Relaxed surfaces of Cu3Ga4Se8 (P-4)

Miller indices refer to the conventional cell with roughly a = 5.5 Å, c = 10.9 Å. A slab's termination, or an adsorbate's site, needn't be the most stable one. Unless it was free, the lattice is the bulk crystal's, which may come from another functional.

A (101) slab (6 Cu, 8 Ga and 16 Se atoms), relaxed in RPBE with the first 11 atoms held:
30
Lattice="5.7167 0 0 0 12.6103 0 0 0 23.7307" pbc="T T F"
Se 4.256 0.5 10.245
Se 1.379 6.859 10.314
Ga 0 11.144 10.849
Ga 2.858 5.006 10.934
Se 4.324 9.252 11.546
Se 1.428 3.025 11.565
Cu 2.858 1.122 12.166
Se 4.337 5.596 12.797
Se 1.46 11.814 12.794
Cu 2.858 9.859 13.402
Cu 0 3.7 13.477
Se 1.085 1.663 7.425
Se 4.386 8.369 7.659
Cu 2.803 3.054 7.939
Cu 2.454 0.174 8.693
Cu 5.374 6.583 8.675
Se 1.36 10.596 8.866
Se 4.366 4.368 8.996
Ga 0.092 2.369 9.547
Ga 2.917 8.742 9.556
Se 1.445 7.945 13.902
Se 4.35 1.71 14.006
Ga 2.877 6.057 14.749
Ga 0.005 12.29 14.776
Ga 2.43 2.141 15.419
Ga 5.363 8.39 15.404
Se 1.333 4.262 15.502
Se 4.193 10.501 15.459
Se 1.386 0.404 16.632
Se 4.255 6.711 16.645

A (101) slab with H added as an adsorbate (6 Cu, 8 Ga, 1 H and 16 Se atoms), relaxed in RPBE with the first 19 atoms held:
31
Lattice="5.7167 0 0 0 12.6103 0 0 0 23.7307" pbc="T T F"
Se 1.386 0.404 5.849
Se 4.255 6.711 5.835
Se 1.333 4.262 6.978
Se 4.193 10.501 7.022
Ga 2.43 2.141 7.062
Ga 5.363 8.39 7.077
Ga 2.877 6.057 7.731
Ga 0.005 12.29 7.705
Se 4.35 1.71 8.475
Se 1.445 7.945 8.578
Cu 0 3.7 9.004
Cu 2.858 9.859 9.079
Se 4.337 5.596 9.684
Se 1.46 11.814 9.686
Cu 2.858 1.122 10.315
Se 1.428 3.025 10.916
Se 4.324 9.252 10.934
Ga 2.858 5.006 11.547
Ga 0 11.144 11.632
Se 4.287 0.515 12.22
Se 1.442 6.893 12.229
Ga 0.093 2.383 12.941
Ga 2.887 8.793 12.876
Se 4.347 4.352 13.494
Se 1.401 10.65 13.603
Cu 2.482 0.241 13.77
Cu 5.441 6.524 13.796
Cu 2.795 2.979 14.492
H 5.097 9.251 14.848
Se 4.125 8.122 14.965
Se 1.057 1.646 15.07

A (101) slab (6 Cu, 8 Ga and 16 Se atoms), relaxed in RPBE with the first 19 atoms held:
30
Lattice="5.7167 0 0 0 12.6103 0 0 0 23.7307" pbc="T T F"
Se 1.386 0.404 5.849
Se 4.255 6.711 5.835
Se 1.333 4.262 6.978
Se 4.193 10.501 7.022
Ga 2.43 2.141 7.062
Ga 5.363 8.39 7.077
Ga 2.877 6.057 7.731
Ga 0.005 12.29 7.705
Se 4.35 1.71 8.475
Se 1.445 7.945 8.578
Cu 0 3.7 9.004
Cu 2.858 9.859 9.079
Se 4.337 5.596 9.684
Se 1.46 11.814 9.686
Cu 2.858 1.122 10.315
Se 1.428 3.025 10.916
Se 4.324 9.252 10.934
Ga 2.858 5.006 11.547
Ga 0 11.144 11.632
Se 4.277 0.513 12.23
Se 1.493 6.901 12.274
Ga 0.107 2.387 12.948
Ga 2.996 8.798 12.976
Se 4.392 4.393 13.485
Se 1.378 10.619 13.626
Cu 2.479 0.201 13.787
Cu 5.418 6.609 13.843
Cu 2.824 3.077 14.541
Se 4.504 8.451 14.843
Se 1.111 1.681 15.063

A (101) slab with OH added as an adsorbate (6 Cu, 8 Ga, 1 H, 1 O and 16 Se atoms), relaxed in RPBE with the first 18 atoms held:
32
Lattice="5.7167 0 0 0 12.6103 0 0 0 23.7307" pbc="T T F"
Se 1.085 1.663 6.175
Se 4.386 8.369 6.409
Cu 2.803 3.054 6.689
Cu 2.454 0.174 7.443
Cu 5.374 6.583 7.425
Se 1.36 10.596 7.616
Se 4.366 4.368 7.746
Ga 0.092 2.369 8.297
Ga 2.917 8.742 8.306
Se 4.256 0.5 8.995
Se 1.379 6.859 9.064
Ga 0 11.144 9.599
Ga 2.858 5.006 9.684
Se 1.428 3.025 10.315
Se 4.324 9.252 10.296
Cu 2.858 1.122 10.916
Se 4.337 5.596 11.547
Se 1.46 11.814 11.544
Cu 2.972 9.96 12.23
Cu 5.701 3.688 12.253
Se 1.505 8.035 12.656
Se 4.267 1.761 12.781
Ga 2.86 6.08 13.522
Ga 0.056 12.493 13.536
Ga 5.379 8.489 14.122
Se 1.326 4.288 14.184
Se 4.255 10.627 14.207
Ga 2.756 2.36 14.806
Se 1.395 0.446 15.432
Se 4.307 6.779 15.356
O 3.855 2.942 16.147
H 4.56 2.303 16.344

A (101) slab with OH added as an adsorbate (6 Cu, 8 Ga, 1 H, 1 O and 16 Se atoms), relaxed in RPBE with the first 19 atoms held:
32
Lattice="5.7167 0 0 0 12.6103 0 0 0 23.7307" pbc="T T F"
Se 1.386 0.404 5.849
Se 4.255 6.711 5.835
Se 1.333 4.262 6.978
Se 4.193 10.501 7.022
Ga 2.43 2.141 7.062
Ga 5.363 8.39 7.077
Ga 2.877 6.057 7.731
Ga 0.005 12.29 7.705
Se 4.35 1.71 8.475
Se 1.445 7.945 8.578
Cu 0 3.7 9.004
Cu 2.858 9.859 9.079
Se 4.337 5.596 9.684
Se 1.46 11.814 9.686
Cu 2.858 1.122 10.315
Se 1.428 3.025 10.916
Se 4.324 9.252 10.934
Ga 2.858 5.006 11.547
Ga 0 11.144 11.632
Se 4.292 0.521 12.22
Se 1.439 6.893 12.229
Ga 0.099 2.391 12.947
Ga 2.893 8.792 12.881
Se 4.358 4.373 13.488
Se 1.425 10.665 13.587
Cu 2.5 0.266 13.788
Cu 5.451 6.595 13.826
Cu 2.81 2.989 14.485
Se 3.932 7.938 15.004
Se 1.067 1.664 15.074
H 5.527 9.645 15.176
O 4.769 9.407 15.756

A (101) slab (6 Cu, 8 Ga and 16 Se atoms), relaxed in RPBE with the first 18 atoms held:
30
Lattice="5.7167 0 0 0 12.6103 0 0 0 23.7307" pbc="T T F"
Se 1.085 1.663 6.175
Se 4.386 8.369 6.409
Cu 2.803 3.054 6.689
Cu 2.454 0.174 7.443
Cu 5.374 6.583 7.425
Se 1.36 10.596 7.616
Se 4.366 4.368 7.746
Ga 0.092 2.369 8.297
Ga 2.917 8.742 8.306
Se 4.256 0.5 8.995
Se 1.379 6.859 9.064
Ga 0 11.144 9.599
Ga 2.858 5.006 9.684
Se 1.428 3.025 10.315
Se 4.324 9.252 10.296
Cu 2.858 1.122 10.916
Se 4.337 5.596 11.547
Se 1.46 11.814 11.544
Cu 2.984 9.948 12.231
Cu 0.048 3.749 12.269
Se 4.371 1.746 12.74
Se 1.503 8.017 12.658
Ga 2.898 6.107 13.5
Ga 0.033 12.342 13.531
Ga 2.462 2.188 14.166
Ga 5.412 8.434 14.155
Se 1.364 4.31 14.276
Se 4.245 10.552 14.269
Se 1.42 0.455 15.381
Se 4.301 6.748 15.385

A (102) slab (6 Cu, 8 Ga and 16 Se atoms), relaxed in RPBE with the first 15 atoms held:
30
Lattice="5.7167 0 0 0 16.0332 0 0 0 20.287" pbc="T T F"
Se 4.256 1.923 9.136
Se 4.288 5.98 9.143
Se 4.324 13.884 9.144
Ga 0 15.899 9.084
Ga 0 3.94 9.151
Cu 0 8.006 9.209
Se 4.337 10.02 9.167
Se 1.393 11.917 11.078
Cu 2.858 13.869 11.096
Se 1.46 15.916 11.141
Cu 2.858 1.902 11.155
Se 1.428 3.897 11.19
Ga 2.858 5.975 11.221
Se 1.379 7.929 11.222
Ga 2.858 9.918 11.155
Se 1.829 11.949 6.386
Se 1.262 8.067 6.989
Se 1.334 15.906 6.983
Se 1.357 3.986 7.126
Ga 2.58 13.883 7.509
Cu 2.406 1.936 7.605
Ga 2.537 9.962 7.573
Cu 2.374 6.08 7.657
Ga 5.297 11.882 12.61
Ga 5.233 15.98 12.611
Cu 5.201 3.965 12.661
Se 4.17 5.925 13.23
Se 4.152 9.946 13.24
Se 4.149 1.909 13.297
Se 4.169 13.927 13.3

A (102) slab (6 Cu, 8 Ga and 16 Se atoms), relaxed in RPBE with the first 15 atoms held:
30
Lattice="5.7167 0 0 0 16.0332 0 0 0 20.287" pbc="T T F"
Se 4.149 1.909 5.74
Se 4.169 13.927 5.737
Se 4.17 5.925 5.807
Se 4.152 9.946 5.797
Cu 5.201 3.965 6.376
Ga 5.297 11.882 6.427
Ga 5.233 15.98 6.426
Se 1.428 3.897 7.847
Ga 2.858 5.975 7.816
Se 1.379 7.929 7.815
Cu 2.858 1.902 7.882
Ga 2.858 9.918 7.882
Cu 2.858 13.869 7.941
Se 1.46 15.916 7.896
Se 1.393 11.917 7.959
Se 4.282 1.959 9.919
Se 4.279 6.021 9.927
Se 4.312 10.045 9.872
Se 4.411 13.844 9.857
Ga 0.075 4.01 9.969
Cu 0.145 7.987 9.957
Ga 5.703 15.973 9.973
Cu 2.39 6.117 11.43
Ga 2.621 13.885 11.441
Cu 2.437 1.958 11.453
Ga 2.526 9.999 11.468
Se 1.405 4.008 11.989
Se 1.384 15.907 12.029
Se 1.291 8.098 12.147
Se 1.807 11.999 12.608

A (102) slab with H added as an adsorbate (6 Cu, 8 Ga, 1 H and 16 Se atoms), relaxed in RPBE with the first 15 atoms held:
31
Lattice="5.7167 0 0 0 16.0332 0 0 0 20.287" pbc="T T F"
Se 1.829 11.949 5.136
Se 1.262 8.067 5.739
Se 1.334 15.906 5.733
Se 1.357 3.986 5.876
Ga 2.537 9.962 6.323
Ga 2.58 13.883 6.259
Cu 2.406 1.936 6.355
Cu 2.374 6.08 6.407
Ga 0 15.899 7.834
Se 4.256 1.923 7.886
Ga 0 3.94 7.901
Se 4.288 5.98 7.893
Se 4.337 10.02 7.917
Se 4.324 13.884 7.894
Cu 0 8.006 7.959
Se 1.476 11.926 9.654
Ga 2.806 5.945 9.928
Ga 2.879 9.84 9.947
Se 1.451 15.931 9.863
Se 1.403 3.853 9.982
Se 1.343 7.911 10.032
Cu 2.93 13.887 9.984
Cu 3.052 1.942 10.055
Ga 5.38 11.883 11.199
Cu 5.201 3.718 11.426
Ga 5.244 15.948 11.356
H 5.064 6.756 11.654
Se 4.227 9.977 11.971
Se 4.057 5.743 12.075
Se 4.266 13.859 12.079
Se 4.12 1.78 12.241

A (102) slab with H added as an adsorbate (6 Cu, 8 Ga, 1 H and 16 Se atoms), relaxed in RPBE with the first 15 atoms held:
31
Lattice="5.7167 0 0 0 16.0332 0 0 0 20.287" pbc="T T F"
Se 4.149 1.909 5.74
Se 4.169 13.927 5.737
Se 4.17 5.925 5.807
Se 4.152 9.946 5.797
Cu 5.201 3.965 6.376
Ga 5.297 11.882 6.427
Ga 5.233 15.98 6.426
Se 1.428 3.897 7.847
Ga 2.858 5.975 7.816
Se 1.379 7.929 7.815
Cu 2.858 1.902 7.882
Ga 2.858 9.918 7.882
Cu 2.858 13.869 7.941
Se 1.46 15.916 7.896
Se 1.393 11.917 7.959
Se 4.262 1.958 9.906
Se 4.356 5.999 9.897
Cu 0.12 8.129 9.898
Se 4.309 10.116 9.887
Se 4.405 13.858 9.87
Ga 0.1 3.966 9.977
Ga 5.697 15.994 9.965
Cu 2.813 4.995 11.263
Ga 2.608 13.976 11.428
Cu 2.454 2.04 11.463
Ga 2.528 10.18 11.454
H 2.278 7.237 11.764
Se 1.375 15.959 12.027
Se 1.093 3.851 12.211
Se 1.235 8.252 12.152
Se 1.802 12.093 12.65

A (102) slab with OH added as an adsorbate (6 Cu, 8 Ga, 1 H, 1 O and 16 Se atoms), relaxed in RPBE with the first 15 atoms held:
32
Lattice="5.7167 0 0 0 16.0332 0 0 0 20.287" pbc="T T F"
Se 1.829 11.949 5.136
Se 1.262 8.067 5.739
Se 1.334 15.906 5.733
Se 1.357 3.986 5.876
Ga 2.537 9.962 6.323
Ga 2.58 13.883 6.259
Cu 2.406 1.936 6.355
Cu 2.374 6.08 6.407
Ga 0 15.899 7.834
Se 4.256 1.923 7.886
Ga 0 3.94 7.901
Se 4.288 5.98 7.893
Se 4.337 10.02 7.917
Se 4.324 13.884 7.894
Cu 0 8.006 7.959
Se 1.458 11.947 9.683
Se 1.464 15.902 9.831
Cu 2.938 1.831 10.016
Se 1.418 3.836 9.973
Ga 2.879 5.995 10.029
Se 1.335 7.921 10.024
Ga 2.873 9.867 9.976
Cu 2.918 13.898 9.976
Ga 5.362 11.978 11.263
Cu 5.226 3.976 11.45
Ga 0.004 15.934 11.91
Se 4.264 1.877 11.997
Se 4.216 5.944 12.011
Se 4.271 9.986 11.954
Se 4.233 13.949 12.034
O 1.187 15.754 13.299
H 1.546 0.578 13.581

A (102) slab with OH added as an adsorbate (6 Cu, 8 Ga, 1 H, 1 O and 16 Se atoms), relaxed in RPBE with the first 15 atoms held:
32
Lattice="5.7167 0 0 0 16.0332 0 0 0 20.287" pbc="T T F"
Se 4.149 1.909 5.74
Se 4.169 13.927 5.737
Se 4.17 5.925 5.807
Se 4.152 9.946 5.797
Cu 5.201 3.965 6.376
Ga 5.297 11.882 6.427
Ga 5.233 15.98 6.426
Se 1.428 3.897 7.847
Ga 2.858 5.975 7.816
Se 1.379 7.929 7.815
Cu 2.858 1.902 7.882
Ga 2.858 9.918 7.882
Cu 2.858 13.869 7.941
Se 1.46 15.916 7.896
Se 1.393 11.917 7.959
Se 4.31 1.895 9.948
Se 4.303 6.067 9.942
Se 4.305 10.046 9.857
Se 4.323 13.855 9.853
Ga 0.052 3.978 9.976
Cu 0.141 8.097 9.954
Ga 0.03 15.844 10.052
H 1.143 12.047 10.295
O 1.597 12.046 11.165
Cu 2.445 1.838 11.494
Cu 2.402 6.183 11.473
Ga 2.722 10.496 11.758
Ga 2.74 13.561 11.771
Se 1.516 4.004 11.924
Se 1.512 8.325 11.962
Se 1.439 15.738 12.078
Se 3.584 12.019 13.438

A (102) slab (6 Cu, 8 Ga and 16 Se atoms), relaxed in RPBE with the first 15 atoms held:
30
Lattice="5.7167 0 0 0 16.0332 0 0 0 20.287" pbc="T T F"
Se 1.829 11.949 5.136
Se 1.262 8.067 5.739
Se 1.334 15.906 5.733
Se 1.357 3.986 5.876
Ga 2.537 9.962 6.323
Ga 2.58 13.883 6.259
Cu 2.406 1.936 6.355
Cu 2.374 6.08 6.407
Ga 0 15.899 7.834
Se 4.256 1.923 7.886
Ga 0 3.94 7.901
Se 4.288 5.98 7.893
Se 4.337 10.02 7.917
Se 4.324 13.884 7.894
Cu 0 8.006 7.959
Se 1.482 11.926 9.653
Se 1.479 15.91 9.85
Cu 2.98 1.922 10.04
Se 1.411 3.856 9.977
Ga 2.881 5.975 10.031
Se 1.328 7.899 10.03
Ga 2.87 9.814 9.954
Cu 2.948 13.862 9.998
Ga 5.375 11.892 11.185
Ga 5.284 15.968 11.351
Cu 5.198 3.937 11.455
Se 4.209 5.926 12.016
Se 4.229 9.993 11.969
Se 4.21 1.87 12.144
Se 4.283 13.895 12.078
